Relaxed crystal structures

CdHfCl6 (P-31c), relaxed in HSE06+D3:
{"group": "P-31c", "cell": {"a": 6.461, "c": 11.597}, "sites": [["Cd", "2a", 0, 0, 0.25], ["Hf", "2c", "1/3", "2/3", 0.25], ["Cl", "12i", 0.0285, 0.3536, 0.1268]]}

CdAlCl4 (P-3), relaxed in HSE06+D3:
{"group": "P-3", "cell": {"a": 6.436, "c": 8.955}, "sites": [["Cd", "2c", 0, 0, 0.1456], ["Al", "2d", "1/3", "2/3", 0.2414], ["Cl", "2d", "1/3", "2/3", 1.0062], ["Cl", "6g", 0.315, 0.3456, 0.329]]}

Hg3HfCl6 (R-3), relaxed in HSE06+D3:
{"group": "R-3", "cell": {"a": 8.877, "c": 12.234}, "sites": [["Hf", "3a", 0, 0, 0], ["Hg", "3b", 0, 0, 0.5], ["Hg", "6c", 0, 0, 0.2875], ["Cl", "18f", 0.1964, 0.2412, 0.1181]]}

Hg2HfCl6 (C2/m), relaxed in HSE06+D3:
{"group": "C2/m", "cell": {"a": 10.295, "b": 7.32, "c": 8.131, "beta": 120.66}, "sites": [["Hf", "2a", 0, 0, 0], ["Hg", "4i", 0.4269, 0, 0.3171], ["Cl", "4i", 0.2318, 0, 0.9724], ["Cl", "8j", 0.1116, 0.2315, 0.2474]]}

Cd2HfCl6 (P-1), relaxed in HSE06+D3:
{"group": "P-1", "cell": {"a": 6.198, "b": 6.139, "c": 6.273, "alpha": 98.04, "beta": 100, "gamma": 100.54}, "sites": [["Hf", "1a", 0, 0, 0], ["Cd", "2i", 0.5712, 0.3667, 0.3572], ["Cl", "2i", 0.3391, 0.9287, 0.2175], ["Cl", "2i", 0.2263, 0.3464, 0.943], ["Cl", "2i", 0.9327, 0.2104, 0.3381]]}

CdAlCl4 (R-3), relaxed in r2SCAN+D4:
{"group": "R-3", "cell": {"a": 6.433, "c": 27.549}, "sites": [["Cd", "6c", 0, 0, 0.0473], ["Al", "6c", 0, 0, 0.2538], ["Cl", "6c", 0, 0, 0.3305], ["Cl", "18f", 0.6837, 0.6554, 0.1077]]}

Hg2CdCl4 (C2/m), relaxed in HSE06+D3:
{"group": "C2/m", "cell": {"a": 11.952, "b": 3.765, "c": 9.146, "beta": 118.75}, "sites": [["Cd", "2a", 0, 0, 0], ["Hg", "4i", 0.0725, 0, 0.4337], ["Cl", "4i", 0.2098, 0, 0.3064], ["Cl", "4i", 0.5887, 0, 0.8882]]}

Hg2CdCl4 (C2/m), relaxed in HSE06+D3:
{"group": "C2/m", "cell": {"a": 11.924, "b": 3.825, "c": 18.18, "beta": 119.84}, "sites": [["Cd", "4i", 0.7962, 0, 0.1017], ["Hg", "4i", 0.8782, 0, 0.3228], ["Hg", "4i", 0.7333, 0, 0.3891], ["Cl", "4i", 0.0138, 0, 0.2581], ["Cl", "4i", 0.399, 0, 0.0536], ["Cl", "4i", 0.2143, 0, 0.1597], ["Cl", "4i", 0.5979, 0, 0.4535]]}

Hg2CdCl4 (C2/m), relaxed in HSE06+D3:
{"group": "C2/m", "cell": {"a": 12.804, "b": 4.259, "c": 9.092, "beta": 131.74}, "sites": [["Hg", "4i", 0.4636, 0, 0.6021], ["Cd", "2a", 0, 0, 0], ["Cl", "4i", 0.1168, 0, 0.8748], ["Cl", "4i", 0.338, 0, 0.7295]]}
